Relaxed surfaces of Ag6PtF12 (R-3)

Miller indices refer to the conventional cell with roughly a = 10.3 Å, c = 9.9 Å. A slab's termination, or an adsorbate's site, needn't be the most stable one. Unless it was free, the lattice is the bulk crystal's, which may come from another functional.

A (0001) slab with N added as an adsorbate (18 Ag, 36 F, 1 N and 3 Pt atoms, net moment 4 μB), relaxed in RPBE with the first 38 atoms held:
58
Lattice="10.3252 0 0 5.1626 8.9419 0 0 0 24.3572" pbc="T T F"
F 8.745 0.495 6.008
F 1.218 1.121 6.008
F 5.524 7.326 6.008
F 9.167 4.169 6.493
F 12.456 5.854 6.493
F 9.352 7.86 6.493
Ag 3.638 1.034 6.826
Ag 7.611 2.634 6.826
Ag 11.309 3.733 6.837
Ag 4.239 5.275 6.826
Ag 7.903 6.224 6.837
Ag 11.763 7.928 6.837
Pt 0 0 7.09
F 5.989 1.165 7.071
F 3.177 3.173 7.071
F 6.322 4.604 7.071
F 9.954 1.611 8.166
F 14.278 7.815 8.166
F 6.743 8.458 8.166
F 10.824 4.389 9.843
F 8.714 6.316 9.843
F 11.438 7.18 9.843
F 3.957 1.216 10.494
F 7.293 2.819 10.494
F 4.237 4.907 10.494
Ag 9.415 2.223 10.903
Pt 10.325 5.961 10.929
Ag 14.018 7.043 10.903
Ag 7.543 8.619 10.903
Ag 6.073 0.758 10.954
Ag 2.783 3.304 10.954
Ag 6.633 4.88 10.954
F 8.195 0.162 11.363
F 1.205 1.764 11.363
F 6.088 7.016 11.363
F 9.213 4.743 12.014
F 11.937 5.607 12.014
F 9.826 7.534 12.014
F 6.748 8.688 13.778
F 6.328 3.934 14.018
F 5.227 1.291 14.086
F 3.498 3.523 14.107
Pt 5.069 2.945 15.142
N 7.023 8.629 15.158
Ag 9.165 8.19 15.307
F 9.62 1.543 15.421
Ag 12.646 5.624 15.408
F 14.373 7.335 15.389
Ag 7.773 0.251 15.469
Ag 8.886 3.867 15.541
Ag 6.056 6.652 15.649
F 11.262 7.674 15.634
Ag 1.496 1.748 15.671
F 8.113 6.034 15.853
F 11.302 3.828 15.987
F 6.653 2.353 16.191
F 4.91 4.614 16.222
F 3.787 1.908 16.291

A (0001) slab (18 Ag, 36 F and 3 Pt atoms, net moment 4.5 μB), relaxed in RPBE with the first 38 atoms held:
57
Lattice="10.3252 0 0 5.1626 8.9419 0 0 0 24.3572" pbc="T T F"
F 8.745 0.495 6.008
F 1.218 1.121 6.008
F 5.524 7.326 6.008
F 9.167 4.169 6.493
F 12.456 5.854 6.493
F 9.352 7.86 6.493
Ag 3.638 1.034 6.826
Ag 7.611 2.634 6.826
Ag 11.309 3.733 6.837
Ag 4.239 5.275 6.826
Ag 7.903 6.224 6.837
Ag 11.763 7.928 6.837
Pt 0 0 7.09
F 5.989 1.165 7.071
F 3.177 3.173 7.071
F 6.322 4.604 7.071
F 9.954 1.611 8.166
F 14.278 7.815 8.166
F 6.743 8.458 8.166
F 10.824 4.389 9.843
F 8.714 6.316 9.843
F 11.438 7.18 9.843
F 3.957 1.216 10.494
F 7.293 2.819 10.494
F 4.237 4.907 10.494
Ag 9.415 2.223 10.903
Pt 10.325 5.961 10.929
Ag 14.018 7.043 10.903
Ag 7.543 8.619 10.903
Ag 6.073 0.758 10.954
Ag 2.783 3.304 10.954
Ag 6.633 4.88 10.954
F 8.195 0.162 11.363
F 1.205 1.764 11.363
F 6.088 7.016 11.363
F 9.213 4.743 12.014
F 11.937 5.607 12.014
F 9.826 7.534 12.014
F 5.571 1.346 13.687
F 3.628 3.451 13.706
F 6.419 4.083 13.689
F 9.566 1.788 14.785
Pt 5.215 2.955 14.769
F 14.394 7.28 14.759
F 7.21 8.72 14.801
Ag 7.946 0.312 15.016
Ag 8.952 3.962 15.014
Ag 12.814 5.663 15.012
Ag 6.153 6.614 15.009
Ag 9.408 8.158 15.019
Ag 1.587 1.915 15.058
F 11.551 7.717 15.347
F 11.362 4.033 15.379
F 8.258 6.033 15.354
F 6.802 2.451 15.837
F 4.001 1.835 15.858
F 4.867 4.569 15.858

A (0001) slab (24 Ag, 48 F and 4 Pt atoms, net moment 8 μB), relaxed in r2SCAN:
76
Lattice="10.0582 0 0 5.0291 8.7107 0 0 0 26.2239" pbc="T T F"
F 8.482 0.536 7.3
F 1.252 1.097 7.3
F 5.353 7.077 7.3
F 8.894 4.157 7.837
F 12.069 5.624 7.837
F 9.211 7.64 7.837
Ag 10.968 3.594 8.16
Ag 7.687 6.125 8.16
Ag 11.519 7.702 8.16
Pt 0 0 8.303
Ag 3.547 0.952 8.383
Ag 7.46 2.596 8.383
Ag 4.08 5.163 8.383
F 5.911 1.073 8.666
F 3.003 3.055 8.666
F 6.173 4.582 8.666
F 9.748 1.629 9.338
F 13.831 7.627 9.338
F 6.596 8.165 9.338
F 10.468 4.209 10.539
F 8.469 6.252 10.539
F 11.238 6.961 10.539
F 3.779 1.05 10.875
F 7.259 2.748 10.875
F 4.049 4.913 10.875
Ag 5.928 0.757 11.229
Ag 2.721 3.198 11.229
Ag 6.438 4.755 11.229
Pt 10.058 5.807 11.584
Ag 9.204 2.206 11.693
Ag 13.603 6.868 11.693
Ag 7.367 8.347 11.693
F 7.913 0.195 12.077
F 1.241 1.76 12.077
F 5.933 6.756 12.077
F 8.886 4.659 12.631
F 11.639 5.367 12.631
F 9.65 7.396 12.631
F 5.438 1.315 13.593
F 3.449 3.344 13.593
F 6.201 4.052 13.593
F 9.154 1.955 14.147
F 13.846 6.95 14.147
F 7.174 8.516 14.147
Ag 7.72 0.364 14.531
Ag 1.484 1.843 14.531
Ag 5.883 6.504 14.531
Pt 5.029 2.904 14.64
Ag 8.649 3.955 14.995
Ag 12.367 5.513 14.995
Ag 9.159 7.953 14.995
F 11.038 3.798 15.349
F 7.828 5.963 15.349
F 11.308 7.66 15.349
F 3.849 1.75 15.684
F 6.618 2.459 15.684
F 4.619 4.502 15.684
F 8.492 0.546 16.886
F 1.256 1.084 16.886
F 5.34 7.081 16.886
F 8.914 4.128 17.558
F 12.084 5.655 17.558
F 9.176 7.638 17.558
Ag 11.007 3.548 17.841
Ag 7.627 6.115 17.841
Ag 11.54 7.759 17.841
Pt 0 0 17.921
Ag 3.568 1.009 18.064
Ag 7.4 2.585 18.064
Ag 4.119 5.116 18.064
F 5.876 1.071 18.387
F 3.018 3.087 18.387
F 6.193 4.554 18.387
F 9.734 1.633 18.924
F 13.835 7.613 18.924
F 6.606 8.175 18.924

A (11-20) slab (18 Ag, 36 F and 3 Pt atoms, net moment 6 μB), relaxed in r2SCAN:
57
Lattice="6.6447 0 0 -1.9361 8.467 0 0 0 29.0777" pbc="T T F"
F 2.195 3.126 7.84
F 4.603 7.07 8.089
F 6.216 1.359 8.2
Ag 0.222 3.517 8.222
F 0.887 5.555 8.215
Ag 3.13 5.319 8.31
F 4.853 3.874 8.503
Ag 3.7 1.709 8.702
F 1.926 0.103 9.229
Pt 4.713 8.407 9.49
F 2.78 8.245 9.765
Ag 1.024 6.517 10.249
F 0.102 4.296 10.642
F -1.54 7.009 10.784
F 0.062 1.245 10.945
F 3.405 2.557 10.918
Ag 4.609 4.605 10.94
F 2.644 5.281 11.594
Ag 1.36 3.122 11.928
Ag 4.341 1.101 12.232
F 1.073 7.603 12.229
F 5.648 3.014 13.015
Ag -0.876 8.1 13.083
F 5.226 5.692 13.321
F 2.199 1.756 13.392
Ag 2.565 6.185 13.579
F 3.648 8.394 13.552
F 0.946 4.424 14.208
Pt -0.968 4.233 14.539
F 3.762 4.043 14.869
F 1.06 0.073 15.526
Ag 2.143 2.282 15.499
F 2.509 6.711 15.686
F -0.518 2.775 15.756
Ag 5.585 0.367 15.994
F -0.94 5.453 16.063
F 3.635 0.864 16.848
Ag 0.368 7.366 16.846
Ag 3.348 5.345 17.15
F 2.065 3.186 17.484
Ag 0.1 3.862 18.137
F 4.646 7.222 18.133
F 1.304 5.91 18.16
F 6.249 1.458 18.294
F 4.607 4.171 18.436
Ag 3.685 1.95 18.829
F 1.929 0.222 19.313
Pt -0.005 0.06 19.588
F 2.783 8.364 19.849
Ag 1.009 6.758 20.376
F -0.144 4.593 20.574
Ag 1.579 3.148 20.768
F 3.821 2.912 20.863
Ag 4.487 4.95 20.856
F -1.507 7.108 20.877
F 0.106 1.397 20.988
F 2.514 5.341 21.238

A (21-31) slab (24 Ag, 48 F and 4 Pt atoms, net moment 7.9 μB), relaxed in r2SCAN:
76
Lattice="6.6447 0 0 -2.9041 13.6599 0 0 0 27.5049" pbc="T T F"
F 4.47 3.38 7.39
F 0.003 0.096 8.521
F 4.187 5.915 8.519
F 0.665 11.92 8.53
F 0.22 7.837 8.678
F -0.093 4.32 8.895
Ag 4.59 0.146 9.008
Ag 1.665 6.131 9.016
Ag 0.974 2.134 9.127
Pt 4.626 4.111 9.145
Ag 4.867 8.005 9.247
Ag 1.298 9.895 9.209
Ag -1.535 12.128 9.279
F 2.694 3.912 9.417
F 2.819 8.312 9.65
F 2.638 0.6 9.723
F 5.056 2.322 9.812
F -1.118 10.013 9.927
F 2.866 11.476 10.259
F 4.755 4.779 11.002
F 1.492 6.045 11.37
F 1.105 2.355 11.549
F 5.288 0.187 11.571
F 4.797 7.803 11.722
Ag 2.618 0.565 11.959
F -1.911 12.328 11.983
Ag 2.39 4.228 12.123
Ag 2.654 7.935 12.149
Pt 2.813 12.026 12.13
Ag -0.782 9.927 12.182
Ag 5.748 2.557 12.276
F 0.887 11.721 12.255
Ag -0.609 6.232 12.513
F 3.231 10.211 12.717
F 3.675 2.667 12.865
F 0.721 8.191 13.084
F 0.202 4.442 13.387
F 3.738 5.729 13.499
F 2.775 12.566 14.006
F 2.571 0.193 14.117
F -0.852 10.104 14.421
F 5.742 1.969 14.64
F 3.282 8.084 14.788
Ag 0.478 12.064 14.992
Ag 3.669 2.078 15.228
F -1.019 6.575 15.25
Ag 0.65 8.369 15.322
Ag 0.383 0.407 15.382
Pt 3.7 6.27 15.375
Ag 3.859 10.36 15.355
Ag 0.154 4.07 15.545
F 1.779 5.967 15.522
F 1.716 10.492 15.783
F 4.129 4.448 15.933
F 1.667 2.28 15.956
F -1.623 12.251 16.135
F 1.758 13.516 16.503
F 3.647 6.82 17.246
F 0.986 8.282 17.578
F 4.362 2.313 17.693
F 0.134 4.035 17.782
F 3.694 9.983 17.855
F 0.078 0.723 18.088
Ag 1.404 6.167 18.225
Ag -1.43 8.4 18.296
Ag 1.646 10.29 18.258
Pt 4.791 0.524 18.36
Ag 1.798 2.501 18.378
Ag 4.827 4.49 18.496
Ag -1.796 12.164 18.489
F 2.866 0.316 18.61
F -0.352 10.458 18.827
F 2.769 4.539 18.983
F -0.797 6.375 18.975
F 2.326 12.38 18.986
F 4.947 1.256 20.115

A (01-12) slab (18 Ag, 36 F and 3 Pt atoms, net moment 6 μB), relaxed in r2SCAN:
57
Lattice="6.6447 0 0 0 10.0582 0 0 0 27.81" pbc="T T F"
F 1.045 1.15 7.266
Ag 0.965 9.249 7.953
F 5.072 8.801 8.346
F 4.541 1.561 8.637
Ag 0.267 2.6 8.571
F 0.858 7.328 8.827
Ag 5.584 6.523 9.359
F 5.86 4.207 9.557
F 2.7 9.692 9.575
F 3.578 5.8 9.719
Pt 4.607 10.041 9.769
F 6.506 0.339 10.007
Ag 3.752 3.52 10.001
F 1.717 2.843 10.492
Ag 2.336 7.264 10.737
F 4.662 8.465 10.922
F 4.153 1.219 11.21
F 0.253 6.245 11.481
Ag 1.614 0.877 11.607
Ag 0.191 4.118 11.926
F 1.491 8.771 12.103
F 4.247 3.831 12.452
F 3.635 6.588 12.738
Ag 6.062 7.732 12.817
F 0.076 2.168 12.933
Ag 4.758 1.467 13.596
F 1.843 4.622 13.712
F 2.633 0.937 13.853
Pt 3.741 5.029 13.905
F 4.848 9.121 13.957
F 5.638 5.436 14.098
Ag 2.723 8.591 14.214
F 0.76 7.89 14.877
Ag 1.419 2.326 14.993
F 3.847 3.47 15.072
F 3.234 6.227 15.358
F 5.99 1.287 15.707
Ag 0.645 5.94 15.884
Ag 5.867 9.181 16.203
F 0.583 3.813 16.329
F 3.328 8.839 16.6
F 2.819 1.593 16.888
Ag 5.145 2.794 17.073
F 5.764 7.215 17.319
Ag 3.729 6.538 17.809
F 0.975 9.719 17.803
Pt 2.874 0.017 18.041
F 3.903 4.258 18.091
F 4.781 0.366 18.235
F 1.621 5.851 18.253
Ag 1.897 3.536 18.452
F 6.623 2.73 18.983
Ag 0.569 7.458 19.239
F 2.94 8.497 19.173
F 2.409 1.257 19.464
Ag 6.516 0.809 19.857
F 6.437 8.909 20.544

A (10-11) slab (12 Ag, 24 F and 2 Pt atoms, net moment 4 μB), relaxed in r2SCAN:
38
Lattice="6.6447 0 0 -0.968 6.5738 0 0 0 26.271" pbc="T T F"
F 0.205 3.863 7.307
Ag -0.754 5.692 7.446
F 5.774 0.94 7.507
Ag 3.706 0.662 8.006
F 3.623 4.784 8.076
F 1.669 0.489 8.649
Ag 0.169 2.513 8.903
F 4.13 2.458 9.593
F 5.587 4.695 9.928
F 1.76 3.935 10.03
Pt 3.677 4.315 9.963
F 3.224 6.171 10.363
F 0.044 1.566 10.839
Ag 0.633 6.281 10.803
Ag 4.763 1.378 11.931
F 3.73 3.843 11.852
F 2.606 1.176 12.487
Ag 1.387 2.967 12.473
F 0.511 4.966 12.621
F 6.002 2.576 13.65
Ag 5.126 4.576 13.798
F 3.907 6.366 13.784
Ag 1.75 6.164 14.34
F 2.783 3.7 14.419
F -0.175 5.976 15.432
Ag 5.88 1.261 15.468
F 3.289 1.371 15.908
F 4.753 3.607 16.241
F 0.926 2.848 16.344
Pt 2.836 3.227 16.308
F 2.383 5.084 16.678
Ag -0.301 5.029 17.368
F 5.812 0.48 17.622
F 2.89 2.758 18.195
Ag 3.775 0.306 18.265
F 1.707 0.028 18.764
Ag 0.622 1.85 18.825
F -0.337 3.68 18.964

A (2-1-13) slab (24 Ag, 48 F and 4 Pt atoms, net moment 8 μB), relaxed in r2SCAN:
76
Lattice="6.6447 0 0 -0.968 15.67 0 0 0 27.9876" pbc="T T F"
F -0.005 8.75 7.35
Ag 5.83 10.414 8.298
Ag -0.019 6.986 8.484
F 3.576 9.384 8.543
F 4.082 6.614 8.999
F 4.824 12.083 9.15
Ag 2.735 11.652 9.457
F -0.112 5.342 9.823
F 0.697 11.152 9.893
F 1.71 7.802 9.952
F -0.624 14.822 9.989
Pt 3.617 8.176 10.065
F 5.519 8.569 10.229
Ag 4.618 4.746 10.558
Ag 6.046 0.832 10.821
Ag -0.74 13.005 10.967
F 2.618 4.167 11.128
F 2.643 15.51 11.118
F 3.161 9.714 11.174
F 4.897 2.59 11.338
F 3.657 6.964 11.59
Ag 0.597 9.606 11.598
F 3.189 12.742 11.564
Ag 1.334 5.821 11.736
Ag 2.814 2.045 11.963
F 5.735 11.384 12.34
F 0.814 13.888 12.55
Pt 2.728 14.298 12.634
F 0.783 1.628 12.665
F 5.884 5.065 12.701
F 0.458 7.634 12.674
F 4.631 14.689 12.738
Ag 3.801 10.758 13.3
Ag 5.08 6.842 13.611
F 3.23 0.189 13.712
Ag 5.846 3.107 13.715
F 1.608 10.309 13.68
F 2.735 5.745 13.825
F 2.81 13.089 14.163
Ag 0.667 0.057 14.273
F 3.283 2.975 14.276
F 3.937 8.525 14.307
Ag 0.465 11.992 14.377
Ag 1.744 8.077 14.687
F 0.914 4.146 15.25
F 5.73 1.536 15.322
F 5.087 11.2 15.314
F -0.339 13.769 15.287
Pt 2.817 4.536 15.353
F 4.731 4.946 15.437
F -0.19 7.45 15.648
Ag 3.699 1.119 16.025
Ag 4.211 13.013 16.251
F 2.356 6.092 16.423
Ag 4.948 9.228 16.39
F 1.888 11.87 16.398
F 1.616 0.574 16.649
F 2.384 9.12 16.814
F 2.902 3.324 16.87
F 2.927 14.667 16.86
Ag -0.36 5.829 17.02
Ag 0.467 2.332 17.167
Ag 0.927 14.088 17.43
F 0.026 10.266 17.758
Pt 1.928 10.658 17.922
F 6.169 4.012 17.999
F 3.835 11.032 18.035
F 4.848 7.682 18.095
F 5.657 13.492 18.164
Ag 2.81 7.182 18.53
F 0.721 6.751 18.838
F 1.462 12.22 18.989
F 1.969 9.45 19.445
Ag 5.563 11.848 19.504
Ag -0.285 8.42 19.689
F 5.55 10.084 20.637

A (3-2-12) slab (24 Ag, 48 F and 4 Pt atoms, net moment 3.8 μB), relaxed in r2SCAN:
76
Lattice="8.6855 0 0 1.4812 11.9635 0 0 0 25.4233" pbc="T T F"
F 3.191 1.937 7.454
F 8.927 4.095 7.543
F 4.443 8.558 7.778
F 3.227 11.404 7.809
F 5.027 5.701 7.938
F 5.928 11.596 8.276
Ag 4.235 3.774 8.364
Ag 7.953 2.598 8.6
Ag 1.236 5.613 8.609
Ag 5.881 7.367 8.725
Pt 2.889 0.625 8.842
Ag 2.864 9.397 8.801
F 1.88 7.515 9.419
F 1.348 1.641 9.495
F 6.99 8.949 9.538
Ag 7.706 11 9.655
F 7.103 1.044 9.779
F 7.502 6.201 9.775
F 3.998 1.82 9.914
F 9.912 10.209 9.858
F 6.118 3.773 10.14
F 2.943 4.779 10.122
F 4.056 11.307 10.29
F 8.775 3.95 10.62
F 4.356 8.28 10.581
Ag 8.935 8.177 10.949
Ag 0.286 0.039 11.237
Pt 7.213 4.933 11.257
Ag 2.207 3.244 11.407
Ag 3.297 6.658 11.496
Ag 5.462 9.829 11.53
Ag 5.693 1.598 11.617
F 5.666 5.917 11.904
F 8.329 6.083 12.381
F 1.248 1.713 12.539
F 7.445 8.981 12.471
F 6.128 11.569 12.618
F 6.955 3.665 12.7
F 3.111 10.462 12.723
F 3.938 2.558 12.805
F 7.337 0.451 12.885
F 2.621 5.146 12.952
F 1.737 8.044 13.042
F 4.4 8.209 13.52
Ag 2.892 0.565 13.806
Ag 4.604 4.297 13.894
Ag 6.769 7.469 13.927
Ag 7.859 10.883 14.016
Ag 8.299 2.124 14.186
Pt 2.853 9.193 14.167
Ag 1.131 5.95 14.474
F 5.71 5.847 14.843
F 1.291 10.177 14.804
F 6.01 2.82 15.134
F 7.123 9.348 15.301
F 3.948 10.353 15.283
F 4.587 0.343 15.509
F 1.481 1.119 15.645
F 8.839 3.918 15.565
F 2.564 7.926 15.648
Ag 2.36 3.126 15.768
F 7.237 0.522 15.928
F 3.076 5.177 15.886
F 8.186 6.611 16.004
Pt 5.696 1.538 16.582
Ag 7.202 4.729 16.623
Ag 4.185 6.76 16.699
Ag 8.83 8.513 16.815
Ag 2.113 11.528 16.823
F 4.138 2.53 17.147
Ag 5.831 10.352 17.059
F 5.039 8.425 17.486
F 6.839 2.722 17.614
F 5.623 5.568 17.646
F 9.824 10.032 17.88
F 5.394 0.226 17.969

A (11-23) slab (24 Ag, 48 F and 4 Pt atoms, net moment 8 μB), relaxed in r2SCAN:
76
Lattice="6.6447 0 0 0.968 15.67 0 0 0 26.7186" pbc="T T F"
F 2.118 15.362 7.286
Ag 2.04 13.29 7.434
F 6.139 12.753 7.669
F 1.985 11.194 7.775
Ag 6.703 10.321 8.029
F 4.75 9.614 8.14
F 5.557 15.311 8.749
Ag 0.33 0.643 8.97
F 3.743 13.183 9.124
Pt 5.646 13.482 9.403
Ag 3.413 10.452 9.511
F 1.212 9.173 9.704
F 0.899 13.777 9.728
Ag 1.022 7.051 10.042
F 5.722 11.656 10.09
F 5.131 6.51 10.333
F 5.865 1.863 10.364
F 0.905 4.946 10.472
Ag 3.754 1.061 10.598
Ag 5.616 4.107 10.768
F 1.722 0.299 10.919
F 3.616 3.34 10.897
F 5.161 14.23 11.137
F 4.568 9.177 11.243
F 2.494 11.444 11.183
Ag 2.616 13.705 11.442
Ag 7.075 10.238 11.616
F 2.757 7.059 11.738
Pt 4.657 7.382 12.008
Ag 2.359 4.437 12.276
F 6.555 7.73 12.307
Ag 0.195 1.072 12.604
F 0.277 3.245 12.776
F 4.751 5.589 12.777
F 4.275 0.586 13.021
F 5.803 11.33 13.132
F 1.018 14.59 13.053
Ag 3.697 10.761 13.23
Ag 5.72 13.717 13.489
F 3.614 13.147 13.586
F 4.175 8.222 13.698
F 1.754 9.888 13.666
F 3.699 3.218 13.942
F 1.528 5.562 13.942
Ag 1.609 7.735 14.115
F 1.895 1.078 14.412
Ag 6.09 4.37 14.443
Pt 3.792 1.425 14.71
F 5.692 1.749 14.981
Ag 2.342 14.239 15.103
Ag 6.801 10.772 15.277
F 6.923 13.034 15.536
F 4.849 15.301 15.476
F 4.256 10.248 15.582
F 4.833 5.467 15.822
F 6.727 8.509 15.799
Ag 2.833 4.701 15.95
Ag 4.695 7.747 16.12
F 0.899 3.862 16.247
F 3.318 2.298 16.385
F 2.584 6.945 16.355
F 3.695 12.822 16.629
Ag 0.782 1.756 16.677
F 1.873 10.701 16.991
F 1.561 15.305 17.015
Ag 6.004 14.025 17.207
Pt 3.771 10.996 17.316
F 5.674 11.295 17.594
Ag 1.474 8.165 17.748
F 3.861 9.167 17.97
F 4.667 14.863 18.579
Ag 2.714 14.157 18.689
F 7.432 13.283 18.944
F 3.278 11.724 19.049
Ag 0.732 11.188 19.284
F 0.654 9.116 19.433
